Relaxed structures from a DFT study of Cu at the (11-22)[1-100] symmetric tilt grain boundary in hcp Ru

They can include metastable forms and reference structures, such as a clean host or a free molecule. Learned potentials proposed many of the starting structures, and made any amorphous part.

A periodic cell (CuRu175), relaxed in r2SCAN with the first 24 atoms held:
176
Lattice="9.3673 5.0477 0 0 10.0955 0 0 0 25.3809" pbc="T T T"
Ru 0.763 2.331 0
Ru 1.579 4.855 0
Ru 6.263 4.855 0
Ru 0.763 7.378 0
Ru 5.446 7.378 0
Ru 1.579 9.902 0
Ru 6.263 9.902 0
Ru 5.446 12.426 0
Ru 3.11 3.063 1.249
Ru 3.916 5.587 1.249
Ru 8.599 5.587 1.249
Ru 3.11 8.111 1.249
Ru 7.793 8.111 1.249
Ru 3.916 10.635 1.249
Ru 8.599 10.635 1.249
Ru 7.793 13.159 1.249
Ru 3.11 3.063 24.132
Ru 3.916 5.587 24.132
Ru 8.599 5.587 24.132
Ru 3.11 8.111 24.132
Ru 7.793 8.111 24.132
Ru 3.916 10.635 24.132
Ru 8.599 10.635 24.132
Ru 7.793 13.159 24.132
Ru 1.579 1.25 2.323
Ru 0.763 3.773 2.325
Ru 5.447 3.773 2.326
Ru 1.581 6.296 2.324
Ru 6.264 6.297 2.324
Ru 0.763 8.82 2.325
Ru 5.446 8.82 2.326
Ru 6.263 11.344 2.322
Ru 3.119 4.497 3.508
Ru 7.803 4.496 3.507
Ru 3.906 7.021 3.507
Ru 8.592 7.019 3.504
Ru 3.119 9.543 3.508
Ru 7.803 9.544 3.508
Ru 3.907 12.067 3.505
Ru 8.59 12.068 3.507
Ru 1.563 2.689 4.626
Ru 0.783 5.219 4.625
Ru 5.465 5.218 4.626
Ru 1.562 7.742 4.622
Ru 6.243 7.74 4.626
Ru 0.785 10.266 4.628
Ru 5.467 10.265 4.626
Ru 6.247 12.788 4.626
Ru 3.907 3.43 5.788
Ru 3.123 5.95 5.791
Ru 7.806 5.954 5.785
Ru 3.905 8.479 5.781
Ru 8.59 8.478 5.786
Ru 3.124 11.008 5.784
Ru 7.807 11.003 5.787
Ru 8.591 13.527 5.781
Ru 0.777 1.622 6.903
Ru 1.561 4.141 6.907
Ru 6.249 4.14 6.908
Ru 0.782 6.669 6.913
Ru 5.468 6.666 6.913
Ru 1.564 9.193 6.926
Ru 6.251 9.189 6.909
Ru 5.465 11.716 6.91
Ru 3.126 2.353 8.07
Ru 3.905 4.878 8.068
Ru 8.59 4.878 8.068
Ru 3.128 7.406 8.068
Ru 7.81 7.404 8.062
Ru 3.905 9.928 8.065
Ru 8.589 9.925 8.062
Ru 7.807 12.443 8.072
Ru 0.789 3.09 9.193
Ru 5.468 3.082 9.192
Ru 1.57 5.599 9.191
Ru 6.274 5.601 9.197
Ru 0.779 8.128 9.193
Ru 5.464 8.125 9.19
Ru 1.574 10.645 9.169
Ru 6.238 10.648 9.2
Ru 3.926 11.374 10.349
Ru 3.104 3.825 10.36
Ru 3.922 6.32 10.362
Ru 8.587 6.308 10.351
Ru 3.109 8.841 10.374
Ru 7.796 8.838 10.369
Ru 8.612 11.36 10.375
Ru 7.795 13.885 10.368
Cu 1.574 1.972 11.408
Ru 0.773 4.508 11.427
Ru 5.456 4.512 11.446
Ru 1.571 7.036 11.441
Ru 6.262 7.037 11.446
Ru 5.452 9.553 11.443
Ru 6.26 12.079 11.444
Ru 0.794 9.567 11.467
Ru 3.921 2.706 12.7
Ru 3.107 5.237 12.68
Ru 7.786 5.234 12.688
Ru 8.625 7.746 12.698
Ru 3.92 7.76 12.695
Ru 3.108 10.292 12.69
Ru 7.787 10.283 12.698
Ru 8.604 12.809 12.69
Ru 1.565 1.978 13.932
Ru 0.77 4.505 13.935
Ru 5.456 4.504 13.937
Ru 1.576 7.029 13.941
Ru 6.265 7.034 13.935
Ru 0.765 9.545 13.942
Ru 5.444 9.553 13.937
Ru 6.254 12.079 13.941
Ru 3.102 3.791 15.008
Ru 3.923 6.315 15.013
Ru 8.602 6.319 15.013
Ru 3.107 8.835 15.016
Ru 7.787 8.848 15.014
Ru 3.923 11.369 15.015
Ru 8.604 11.365 15.013
Ru 7.787 13.888 15.018
Ru 0.781 3.074 16.185
Ru 5.458 3.073 16.196
Ru 1.567 5.596 16.194
Ru 6.249 5.596 16.195
Ru 0.778 8.121 16.197
Ru 5.458 8.121 16.194
Ru 6.249 10.645 16.195
Ru 1.567 10.653 16.177
Ru 3.122 2.356 17.311
Ru 3.902 4.877 17.311
Ru 8.586 4.878 17.314
Ru 3.122 7.403 17.31
Ru 7.806 7.399 17.313
Ru 3.902 9.927 17.314
Ru 8.589 9.916 17.306
Ru 7.806 12.451 17.314
Ru 0.781 1.614 18.468
Ru 1.561 4.139 18.473
Ru 6.247 4.14 18.474
Ru 0.779 6.664 18.473
Ru 5.463 6.664 18.472
Ru 1.564 9.189 18.475
Ru 6.246 9.187 18.473
Ru 5.464 11.711 18.474
Ru 3.906 3.428 19.595
Ru 3.122 5.952 19.596
Ru 7.806 5.952 19.595
Ru 3.906 8.475 19.595
Ru 8.59 8.475 19.596
Ru 3.122 11 19.596
Ru 7.806 10.999 19.594
Ru 8.589 13.523 19.594
Ru 1.562 2.691 20.757
Ru 0.781 5.215 20.755
Ru 5.465 5.214 20.756
Ru 1.562 7.738 20.758
Ru 6.246 7.738 20.758
Ru 0.78 10.262 20.756
Ru 5.464 10.263 20.757
Ru 6.246 12.786 20.758
Ru 3.12 4.496 21.874
Ru 7.803 4.496 21.874
Ru 3.908 7.019 21.875
Ru 8.592 7.019 21.875
Ru 3.119 9.544 21.875
Ru 7.803 9.545 21.874
Ru 3.908 12.067 21.875
Ru 8.592 12.067 21.875
Ru 1.58 1.25 23.056
Ru 0.762 3.772 23.056
Ru 5.446 3.772 23.055
Ru 1.58 6.298 23.056
Ru 6.264 6.298 23.056
Ru 0.762 8.82 23.055
Ru 5.446 8.819 23.055
Ru 6.264 11.345 23.057

A periodic cell (CuRu175), relaxed in r2SCAN with the first 24 atoms held:
176
Lattice="9.3673 5.0477 0 0 10.0955 0 0 0 25.3809" pbc="T T T"
Ru 0.763 2.331 0
Ru 1.579 4.855 0
Ru 6.263 4.855 0
Ru 0.763 7.378 0
Ru 5.446 7.378 0
Ru 1.579 9.902 0
Ru 6.263 9.902 0
Ru 5.446 12.426 0
Ru 3.11 3.063 1.249
Ru 3.916 5.587 1.249
Ru 8.599 5.587 1.249
Ru 3.11 8.111 1.249
Ru 7.793 8.111 1.249
Ru 3.916 10.635 1.249
Ru 8.599 10.635 1.249
Ru 7.793 13.159 1.249
Ru 3.11 3.063 24.132
Ru 3.916 5.587 24.132
Ru 8.599 5.587 24.132
Ru 3.11 8.111 24.132
Ru 7.793 8.111 24.132
Ru 3.916 10.635 24.132
Ru 8.599 10.635 24.132
Ru 7.793 13.159 24.132
Ru 1.578 1.251 2.324
Ru 0.761 3.766 2.327
Ru 5.448 3.772 2.326
Ru 1.579 6.297 2.321
Ru 6.262 6.297 2.322
Ru 0.762 8.823 2.321
Ru 5.444 8.819 2.327
Ru 6.264 11.345 2.323
Ru 3.12 4.494 3.508
Ru 7.805 4.498 3.504
Ru 3.907 7.018 3.505
Ru 8.591 7.021 3.503
Ru 3.117 9.545 3.504
Ru 7.802 9.543 3.509
Ru 3.908 12.064 3.504
Ru 8.589 12.059 3.51
Ru 1.563 2.695 4.621
Ru 0.783 5.217 4.623
Ru 5.464 5.216 4.626
Ru 1.56 7.742 4.625
Ru 6.247 7.739 4.623
Ru 0.782 10.267 4.646
Ru 5.465 10.262 4.625
Ru 6.244 12.787 4.626
Ru 3.906 3.429 5.781
Ru 3.123 5.953 5.779
Ru 7.809 5.955 5.782
Ru 3.909 8.466 5.786
Ru 8.591 8.475 5.787
Ru 3.121 11.003 5.783
Ru 7.802 11 5.785
Ru 8.587 13.521 5.784
Ru 0.78 1.614 6.904
Ru 6.249 4.139 6.907
Ru 1.562 4.162 6.9
Ru 0.781 6.658 6.913
Ru 5.483 6.666 6.919
Ru 1.565 9.187 6.907
Ru 6.244 9.191 6.909
Ru 5.446 11.714 6.917
Ru 3.131 2.348 8.064
Ru 3.905 4.872 8.065
Ru 8.59 4.872 8.072
Ru 3.124 7.404 8.067
Ru 7.804 7.398 8.061
Ru 3.902 9.917 8.066
Ru 8.597 9.938 8.053
Ru 7.807 12.45 8.065
Cu 0.77 3.067 9.162
Ru 5.467 3.071 9.187
Ru 1.565 5.607 9.168
Ru 6.251 5.594 9.185
Ru 0.781 8.118 9.187
Ru 5.462 8.117 9.186
Ru 1.562 10.629 9.206
Ru 6.249 10.64 9.184
Ru 3.108 3.792 10.358
Ru 3.918 6.321 10.363
Ru 8.611 6.295 10.376
Ru 3.105 8.839 10.37
Ru 7.782 8.844 10.368
Ru 3.928 11.366 10.367
Ru 8.612 11.366 10.362
Ru 7.789 13.886 10.372
Ru 1.569 1.991 11.424
Ru 0.77 4.466 11.43
Ru 5.425 4.5 11.43
Ru 1.572 7.016 11.444
Ru 6.253 7.019 11.439
Ru 5.475 9.544 11.433
Ru 0.771 9.552 11.445
Ru 6.262 12.071 11.441
Ru 3.929 2.711 12.701
Ru 3.112 5.234 12.696
Ru 7.788 5.237 12.69
Ru 3.925 7.767 12.687
Ru 8.604 7.755 12.691
Ru 3.1 10.293 12.689
Ru 7.789 10.282 12.694
Ru 8.606 12.805 12.694
Ru 1.576 1.984 13.925
Ru 0.768 4.512 13.919
Ru 5.458 4.506 13.934
Ru 1.578 7.032 13.936
Ru 6.259 7.031 13.936
Ru 0.772 9.555 13.941
Ru 5.452 9.555 13.935
Ru 6.264 12.079 13.939
Ru 3.106 3.796 15.014
Ru 3.924 6.318 15.015
Ru 8.604 6.322 15.016
Ru 3.106 8.843 15.012
Ru 7.791 8.843 15.014
Ru 3.924 11.368 15.012
Ru 8.608 11.368 15.015
Ru 7.792 13.891 15.013
Ru 0.779 3.074 16.184
Ru 5.461 3.075 16.192
Ru 1.566 5.598 16.193
Ru 6.251 5.598 16.194
Ru 0.779 8.121 16.193
Ru 5.462 8.122 16.193
Ru 1.567 10.647 16.197
Ru 6.25 10.645 16.195
Ru 3.124 2.355 17.31
Ru 3.904 4.878 17.311
Ru 8.589 4.878 17.313
Ru 3.125 7.404 17.311
Ru 7.808 7.403 17.311
Ru 3.905 9.926 17.312
Ru 8.589 9.927 17.312
Ru 7.807 12.45 17.313
Ru 0.78 1.617 18.472
Ru 1.563 4.141 18.471
Ru 6.247 4.141 18.474
Ru 0.781 6.664 18.473
Ru 5.464 6.665 18.472
Ru 1.563 9.189 18.473
Ru 6.248 9.188 18.473
Ru 5.464 11.713 18.473
Ru 3.906 3.429 19.595
Ru 3.123 5.953 19.594
Ru 7.807 5.954 19.596
Ru 3.906 8.476 19.596
Ru 8.59 8.477 19.595
Ru 3.123 11.001 19.595
Ru 7.806 11.001 19.594
Ru 8.59 13.524 19.595
Ru 1.563 2.692 20.757
Ru 0.782 5.215 20.756
Ru 5.465 5.215 20.756
Ru 1.562 7.739 20.758
Ru 6.246 7.739 20.758
Ru 0.782 10.264 20.755
Ru 5.465 10.263 20.756
Ru 6.246 12.787 20.758
Ru 3.119 4.497 21.874
Ru 7.803 4.496 21.873
Ru 3.908 7.02 21.875
Ru 8.592 7.02 21.875
Ru 3.119 9.544 21.874
Ru 7.803 9.544 21.874
Ru 3.908 12.067 21.875
Ru 8.592 12.068 21.875
Ru 1.58 1.251 23.056
Ru 0.762 3.773 23.055
Ru 5.446 3.773 23.056
Ru 1.58 6.298 23.056
Ru 6.264 6.298 23.056
Ru 0.762 8.821 23.055
Ru 5.446 8.82 23.055
Ru 6.263 11.345 23.056

A periodic cell (CuRu175), relaxed in r2SCAN with the first 24 atoms held:
176
Lattice="9.3673 5.0477 0 0 10.0955 0 0 0 25.3809" pbc="T T T"
Ru 0.763 2.331 0
Ru 1.579 4.855 0
Ru 6.263 4.855 0
Ru 0.763 7.378 0
Ru 5.446 7.378 0
Ru 1.579 9.902 0
Ru 6.263 9.902 0
Ru 5.446 12.426 0
Ru 3.11 3.063 1.249
Ru 3.916 5.587 1.249
Ru 8.599 5.587 1.249
Ru 3.11 8.111 1.249
Ru 7.793 8.111 1.249
Ru 3.916 10.635 1.249
Ru 8.599 10.635 1.249
Ru 7.793 13.159 1.249
Ru 3.11 3.063 24.132
Ru 3.916 5.587 24.132
Ru 8.599 5.587 24.132
Ru 3.11 8.111 24.132
Ru 7.793 8.111 24.132
Ru 3.916 10.635 24.132
Ru 8.599 10.635 24.132
Ru 7.793 13.159 24.132
Ru 1.579 1.249 2.324
Ru 0.762 3.772 2.326
Ru 5.446 3.772 2.326
Ru 1.579 6.297 2.322
Ru 6.263 6.296 2.322
Ru 0.762 8.819 2.326
Ru 5.446 8.82 2.326
Ru 6.263 11.345 2.324
Ru 3.119 4.496 3.507
Ru 7.803 4.496 3.507
Ru 3.907 7.019 3.506
Ru 8.59 7.019 3.506
Ru 3.118 9.544 3.507
Ru 7.802 9.543 3.507
Ru 3.907 12.066 3.505
Ru 8.59 12.067 3.505
Ru 1.562 2.691 4.624
Ru 0.782 5.217 4.624
Ru 5.466 5.218 4.626
Ru 1.561 7.74 4.625
Ru 6.245 7.74 4.626
Ru 0.782 10.264 4.626
Ru 5.466 10.263 4.627
Ru 6.244 12.786 4.624
Ru 3.905 3.428 5.787
Ru 3.122 5.955 5.785
Ru 7.805 5.955 5.786
Ru 3.905 8.478 5.781
Ru 8.588 8.477 5.785
Ru 3.124 11.003 5.787
Ru 7.806 11.002 5.786
Ru 8.591 13.524 5.786
Ru 0.779 1.616 6.909
Ru 1.563 4.14 6.907
Ru 6.246 4.139 6.911
Ru 0.781 6.666 6.909
Ru 5.463 6.66 6.911
Ru 1.564 9.19 6.909
Ru 6.246 9.188 6.908
Ru 5.465 11.715 6.908
Ru 3.123 2.357 8.068
Ru 3.904 4.876 8.068
Ru 8.586 4.875 8.069
Ru 3.126 7.403 8.07
Ru 7.81 7.403 8.073
Ru 3.904 9.933 8.083
Ru 8.59 9.924 8.069
Ru 7.807 12.451 8.068
Ru 0.779 3.077 9.186
Ru 5.463 3.074 9.195
Ru 1.567 5.595 9.183
Ru 6.252 5.594 9.189
Ru 0.778 8.114 9.188
Ru 5.462 8.118 9.188
Ru 1.569 10.648 9.185
Ru 6.25 10.646 9.184
Ru 3.107 3.813 10.37
Ru 3.922 6.312 10.375
Ru 8.623 6.327 10.373
Ru 3.108 8.839 10.364
Ru 7.792 8.845 10.371
Ru 3.922 11.364 10.358
Ru 8.593 11.375 10.378
Ru 7.795 13.9 10.374
Ru 0.771 4.51 11.44
Ru 5.449 4.51 11.443
Ru 1.577 7.031 11.439
Ru 6.261 7.025 11.438
Ru 5.452 9.549 11.443
Ru 0.779 9.552 11.443
Ru 6.271 12.073 11.442
Ru 1.564 1.978 11.455
Cu 3.924 2.67 12.691
Ru 3.112 5.24 12.692
Ru 7.802 5.239 12.691
Ru 3.915 7.759 12.692
Ru 8.602 7.768 12.692
Ru 3.123 10.278 12.691
Ru 7.793 10.285 12.692
Ru 8.62 12.812 12.692
Ru 1.567 1.98 13.927
Ru 0.771 4.509 13.941
Ru 5.45 4.51 13.938
Ru 1.579 7.033 13.942
Ru 6.264 7.027 13.944
Ru 5.452 9.549 13.939
Ru 0.779 9.552 13.939
Ru 6.272 12.074 13.941
Ru 3.107 3.814 15.015
Ru 3.923 6.311 15.006
Ru 8.624 6.327 15.009
Ru 3.108 8.838 15.019
Ru 7.792 8.845 15.013
Ru 3.922 11.363 15.024
Ru 8.594 11.374 15.004
Ru 7.795 13.898 15.01
Ru 0.779 3.077 16.197
Ru 5.462 3.074 16.187
Ru 1.567 5.595 16.199
Ru 6.252 5.595 16.192
Ru 0.776 8.113 16.194
Ru 5.462 8.118 16.194
Ru 1.569 10.648 16.198
Ru 6.25 10.646 16.199
Ru 3.123 2.358 17.312
Ru 3.905 4.877 17.314
Ru 8.588 4.877 17.312
Ru 3.126 7.403 17.311
Ru 7.809 7.404 17.308
Ru 3.905 9.934 17.297
Ru 8.591 9.925 17.313
Ru 7.807 12.452 17.312
Ru 0.779 1.617 18.474
Ru 1.563 4.142 18.476
Ru 6.247 4.141 18.47
Ru 0.781 6.667 18.474
Ru 5.463 6.66 18.471
Ru 1.565 9.191 18.473
Ru 6.246 9.189 18.473
Ru 5.464 11.716 18.475
Ru 3.906 3.428 19.593
Ru 3.123 5.954 19.596
Ru 7.806 5.953 19.595
Ru 3.906 8.478 19.6
Ru 8.589 8.477 19.596
Ru 3.125 11.003 19.594
Ru 7.806 11.001 19.595
Ru 8.591 13.524 19.595
Ru 1.563 2.691 20.759
Ru 0.781 5.216 20.758
Ru 5.465 5.216 20.756
Ru 1.563 7.74 20.757
Ru 6.246 7.74 20.756
Ru 0.782 10.263 20.757
Ru 5.465 10.261 20.755
Ru 6.246 12.786 20.758
Ru 3.12 4.498 21.874
Ru 7.803 4.497 21.873
Ru 3.908 7.02 21.875
Ru 8.592 7.02 21.875
Ru 3.12 9.544 21.874
Ru 7.803 9.545 21.874
Ru 3.909 12.067 21.875
Ru 8.591 12.068 21.875
Ru 1.58 1.25 23.056
Ru 0.763 3.773 23.055
Ru 5.446 3.772 23.055
Ru 1.58 6.298 23.058
Ru 6.263 6.298 23.058
Ru 0.762 8.82 23.055
Ru 5.446 8.821 23.055
Ru 6.263 11.347 23.056

A periodic cell (CuRu175), relaxed in r2SCAN with the first 24 atoms held:
176
Lattice="9.3673 5.0477 0 0 10.0955 0 0 0 25.3809" pbc="T T T"
Ru 0.763 2.331 0
Ru 1.579 4.855 0
Ru 6.263 4.855 0
Ru 0.763 7.378 0
Ru 5.446 7.378 0
Ru 1.579 9.902 0
Ru 6.263 9.902 0
Ru 5.446 12.426 0
Ru 3.11 3.063 1.249
Ru 3.916 5.587 1.249
Ru 8.599 5.587 1.249
Ru 3.11 8.111 1.249
Ru 7.793 8.111 1.249
Ru 3.916 10.635 1.249
Ru 8.599 10.635 1.249
Ru 7.793 13.159 1.249
Ru 3.11 3.063 24.132
Ru 3.916 5.587 24.132
Ru 8.599 5.587 24.132
Ru 3.11 8.111 24.132
Ru 7.793 8.111 24.132
Ru 3.916 10.635 24.132
Ru 8.599 10.635 24.132
Ru 7.793 13.159 24.132
Ru 1.579 1.251 2.322
Ru 0.763 3.772 2.326
Ru 5.447 3.774 2.326
Ru 1.579 6.299 2.324
Ru 6.262 6.298 2.326
Ru 0.763 8.821 2.325
Ru 5.446 8.819 2.326
Ru 6.263 11.344 2.321
Ru 3.118 4.498 3.505
Ru 7.801 4.498 3.507
Ru 3.908 7.022 3.503
Ru 8.589 7.02 3.505
Ru 3.121 9.547 3.508
Ru 7.803 9.545 3.507
Ru 3.908 12.064 3.508
Ru 8.592 12.068 3.506
Ru 1.561 2.692 4.624
Ru 0.783 5.219 4.625
Ru 5.466 5.212 4.63
Ru 1.562 7.743 4.623
Ru 6.242 7.742 4.621
Ru 0.782 10.265 4.623
Ru 5.467 10.271 4.622
Ru 6.246 12.788 4.627
Ru 3.904 3.433 5.781
Ru 3.124 5.96 5.789
Ru 7.807 5.957 5.787
Ru 3.907 8.483 5.802
Ru 8.592 8.48 5.785
Ru 3.12 11.007 5.781
Ru 7.806 11.006 5.785
Ru 8.591 13.526 5.784
Ru 0.781 1.62 6.906
Ru 1.565 4.142 6.903
Ru 6.249 4.14 6.908
Ru 0.777 6.657 6.912
Ru 5.466 6.666 6.908
Ru 1.564 9.191 6.904
Ru 6.249 9.191 6.903
Ru 5.463 11.712 6.909
Ru 3.13 2.377 8.067
Ru 3.906 4.876 8.073
Ru 8.605 4.882 8.072
Ru 3.125 7.404 8.068
Ru 7.809 7.404 8.067
Ru 3.905 9.927 8.055
Ru 8.572 9.93 8.075
Ru 7.81 12.456 8.071
Ru 0.782 3.075 9.184
Ru 5.454 3.092 9.178
Ru 1.568 5.603 9.187
Ru 6.254 5.599 9.185
Ru 0.782 8.124 9.186
Ru 5.464 8.119 9.186
Ru 1.571 10.646 9.181
Ru 6.246 10.648 9.185
Ru 3.111 3.808 10.349
Ru 3.921 6.322 10.367
Ru 8.605 6.326 10.364
Ru 3.12 8.841 10.395
Ru 7.793 8.848 10.366
Cu 3.916 11.373 10.362
Ru 8.608 11.372 10.367
Ru 7.793 13.892 10.368
Ru 1.58 1.977 11.441
Ru 0.775 4.511 11.444
Ru 5.451 4.509 11.439
Ru 1.578 7.04 11.443
Ru 6.269 7.037 11.445
Ru 5.452 9.527 11.428
Ru 0.77 9.558 11.436
Ru 6.273 12.085 11.451
Ru 3.914 2.702 12.697
Ru 3.109 5.235 12.687
Ru 7.792 5.237 12.693
Ru 3.926 7.766 12.69
Ru 8.63 7.752 12.676
Ru 3.109 10.27 12.709
Ru 7.79 10.278 12.692
Ru 8.591 12.8 12.676
Ru 1.582 1.978 13.938
Ru 0.771 4.506 13.941
Ru 5.456 4.505 13.939
Ru 1.572 7.025 13.936
Ru 6.26 7.032 13.94
Ru 0.764 9.548 13.938
Ru 5.449 9.552 13.933
Ru 6.258 12.075 13.943
Ru 3.116 3.786 14.999
Ru 3.925 6.32 15.017
Ru 8.607 6.318 15.015
Ru 3.104 8.847 15.007
Ru 7.793 8.839 15.009
Ru 3.927 11.364 15.018
Ru 8.609 11.366 15.018
Ru 7.789 13.891 15.012
Ru 0.778 3.071 16.192
Ru 5.463 3.072 16.197
Ru 1.57 5.592 16.194
Ru 6.252 5.595 16.195
Ru 0.779 8.119 16.194
Ru 5.461 8.119 16.195
Ru 1.565 10.642 16.194
Ru 6.25 10.64 16.196
Ru 3.124 2.352 17.311
Ru 3.904 4.877 17.312
Ru 8.589 4.875 17.312
Ru 3.124 7.398 17.313
Ru 7.808 7.401 17.312
Ru 3.904 9.924 17.313
Ru 8.59 9.925 17.313
Ru 7.807 12.446 17.312
Ru 0.781 1.615 18.473
Ru 1.564 4.139 18.473
Ru 6.249 4.139 18.474
Ru 0.78 6.663 18.473
Ru 5.464 6.664 18.473
Ru 1.563 9.185 18.473
Ru 6.247 9.186 18.473
Ru 5.464 11.712 18.475
Ru 3.906 3.428 19.596
Ru 3.123 5.951 19.595
Ru 7.807 5.952 19.595
Ru 3.906 8.475 19.596
Ru 8.59 8.474 19.596
Ru 3.123 10.999 19.594
Ru 7.807 10.999 19.595
Ru 8.59 13.523 19.596
Ru 1.563 2.689 20.757
Ru 0.782 5.213 20.756
Ru 5.465 5.214 20.757
Ru 1.563 7.737 20.758
Ru 6.247 7.737 20.758
Ru 0.781 10.262 20.757
Ru 5.465 10.261 20.757
Ru 6.247 12.785 20.758
Ru 3.12 4.495 21.874
Ru 7.803 4.496 21.874
Ru 3.908 7.019 21.876
Ru 8.592 7.02 21.875
Ru 3.12 9.543 21.874
Ru 7.803 9.544 21.874
Ru 3.908 12.067 21.875
Ru 8.592 12.067 21.875
Ru 1.58 1.25 23.057
Ru 0.762 3.772 23.055
Ru 5.447 3.772 23.056
Ru 1.58 6.297 23.056
Ru 6.263 6.298 23.057
Ru 0.763 8.82 23.055
Ru 5.446 8.82 23.055
Ru 6.264 11.345 23.057

A slab (CuRu176, net moment 0.1 μB), relaxed in r2SCAN with the first 24 atoms held:
177
Lattice="9.3673 5.0477 0 0 10.0955 0 0 0 36.82" pbc="T T F"
Ru 3.11 3.058 16.586
Ru 3.917 5.582 16.586
Ru 8.601 5.582 16.586
Ru 3.11 8.106 16.586
Ru 7.793 8.106 16.586
Ru 3.917 10.629 16.586
Ru 8.601 10.63 16.586
Ru 7.793 13.153 16.586
Ru 0.765 2.327 17.836
Ru 1.579 4.851 17.836
Ru 6.262 4.851 17.836
Ru 0.765 7.375 17.836
Ru 5.448 7.375 17.836
Ru 1.579 9.899 17.836
Ru 6.262 9.899 17.836
Ru 5.448 12.423 17.836
Ru 3.112 3.066 19.086
Ru 3.915 5.59 19.086
Ru 8.599 5.59 19.086
Ru 3.112 8.114 19.086
Ru 7.795 8.114 19.086
Ru 3.915 10.637 19.086
Ru 8.599 10.637 19.086
Ru 7.795 13.161 19.086
Ru 1.54 1.992 6.497
Ru 0.804 4.512 6.497
Ru 5.488 4.512 6.497
Ru 1.539 7.04 6.498
Ru 6.223 7.04 6.498
Ru 0.804 9.56 6.497
Ru 5.488 9.56 6.497
Ru 6.223 12.088 6.498
Ru 3.141 3.807 7.473
Ru 3.887 6.331 7.471
Ru 8.57 6.33 7.471
Ru 3.141 8.855 7.473
Ru 7.825 8.855 7.473
Ru 3.887 11.378 7.471
Ru 8.57 11.378 7.472
Ru 7.825 13.902 7.473
Ru 0.763 3.06 8.645
Ru 5.447 3.06 8.645
Ru 1.58 5.585 8.644
Ru 6.264 5.585 8.644
Ru 0.763 8.108 8.645
Ru 5.447 8.108 8.645
Ru 1.58 10.632 8.644
Ru 6.264 10.632 8.644
Ru 3.131 2.358 9.763
Ru 3.895 4.882 9.761
Ru 8.579 4.882 9.761
Ru 3.132 7.406 9.763
Ru 7.815 7.406 9.763
Ru 3.895 9.93 9.761
Ru 8.579 9.93 9.761
Ru 7.815 12.454 9.763
Ru 0.779 1.607 10.931
Ru 1.565 4.13 10.931
Ru 6.248 4.131 10.931
Ru 0.779 6.655 10.931
Ru 5.463 6.655 10.931
Ru 1.565 9.178 10.931
Ru 6.248 9.178 10.931
Ru 5.463 11.703 10.931
Ru 3.905 3.427 12.053
Ru 3.122 5.951 12.052
Ru 7.805 5.951 12.052
Ru 3.905 8.475 12.053
Ru 8.589 8.475 12.053
Ru 3.122 10.999 12.052
Ru 7.805 10.999 12.052
Ru 8.589 13.523 12.053
Ru 1.561 2.684 13.21
Ru 0.783 5.208 13.21
Ru 5.466 5.208 13.21
Ru 1.561 7.731 13.21
Ru 6.244 7.731 13.21
Ru 0.783 10.256 13.21
Ru 5.466 10.256 13.21
Ru 6.245 12.779 13.21
Ru 3.119 4.49 14.332
Ru 7.803 4.49 14.332
Ru 3.91 7.012 14.333
Ru 8.593 7.012 14.333
Ru 3.119 9.537 14.332
Ru 7.803 9.537 14.332
Ru 3.91 12.06 14.333
Ru 8.593 12.06 14.333
Ru 1.579 1.245 15.513
Ru 0.765 3.768 15.511
Ru 5.448 3.768 15.511
Ru 1.58 6.293 15.513
Ru 6.263 6.293 15.513
Ru 0.765 8.816 15.511
Ru 5.448 8.816 15.511
Ru 6.263 11.341 15.513
Ru 1.581 1.254 20.162
Ru 0.762 3.776 20.163
Ru 5.446 3.777 20.164
Ru 1.581 6.301 20.162
Ru 6.264 6.302 20.163
Ru 0.763 8.825 20.163
Ru 5.446 8.825 20.163
Ru 6.264 11.349 20.162
Ru 3.122 4.498 21.344
Ru 7.805 4.498 21.344
Ru 3.908 7.021 21.342
Ru 8.592 7.021 21.343
Ru 3.121 9.545 21.344
Ru 7.804 9.545 21.344
Ru 3.908 12.069 21.343
Ru 8.591 12.069 21.343
Ru 1.563 2.693 22.46
Ru 0.782 5.218 22.461
Ru 5.466 5.218 22.462
Ru 1.564 7.74 22.461
Ru 6.247 7.74 22.461
Ru 0.783 10.264 22.461
Ru 5.466 10.265 22.461
Ru 6.247 12.789 22.46
Ru 3.907 3.427 23.619
Ru 3.123 5.951 23.619
Ru 7.806 5.951 23.621
Ru 3.906 8.475 23.619
Ru 8.589 8.476 23.618
Ru 3.122 10.999 23.62
Ru 7.804 10.999 23.619
Ru 8.589 13.523 23.618
Ru 0.783 6.677 24.749
Ru 0.783 1.631 24.751
Ru 1.561 4.154 24.751
Ru 6.241 4.155 24.755
Ru 5.467 6.679 24.756
Ru 1.56 9.202 24.752
Ru 6.243 9.203 24.753
Ru 5.468 11.727 24.754
Ru 3.122 2.343 25.891
Ru 3.907 4.868 25.892
Ru 8.592 4.87 25.896
Ru 3.119 7.392 25.89
Ru 7.806 7.392 25.892
Ru 3.908 9.916 25.891
Ru 8.592 9.92 25.886
Ru 7.805 12.444 25.889
Ru 0.787 3.092 27.042
Ru 0.792 8.141 27.048
Ru 1.553 10.668 27.048
Ru 5.471 3.09 27.053
Ru 1.553 5.616 27.054
Ru 6.24 5.615 27.057
Ru 5.475 8.139 27.052
Ru 6.24 10.662 27.054
Ru 3.109 3.793 28.174
Ru 3.927 6.317 28.174
Ru 8.603 6.32 28.178
Ru 3.107 8.838 28.167
Ru 7.785 8.848 28.159
Ru 3.922 11.365 28.181
Ru 8.606 11.366 28.173
Ru 7.786 13.884 28.173
Ru 1.565 2.038 29.328
Ru 0.793 4.538 29.337
Ru 5.479 4.536 29.346
Ru 1.55 7.051 29.338
Ru 6.234 7.061 29.349
Ru 0.803 9.559 29.332
Ru 5.491 9.588 29.345
Ru 6.229 12.111 29.344
Ru 3.887 2.722 30.332
Ru 3.15 5.252 30.323
Ru 7.83 5.257 30.331
Ru 3.884 7.781 30.32
Ru 8.566 7.795 30.35
Ru 3.133 10.279 30.335
Ru 7.826 10.289 30.317
Ru 8.555 12.823 30.327
Cu 0.74 0.886 31.403
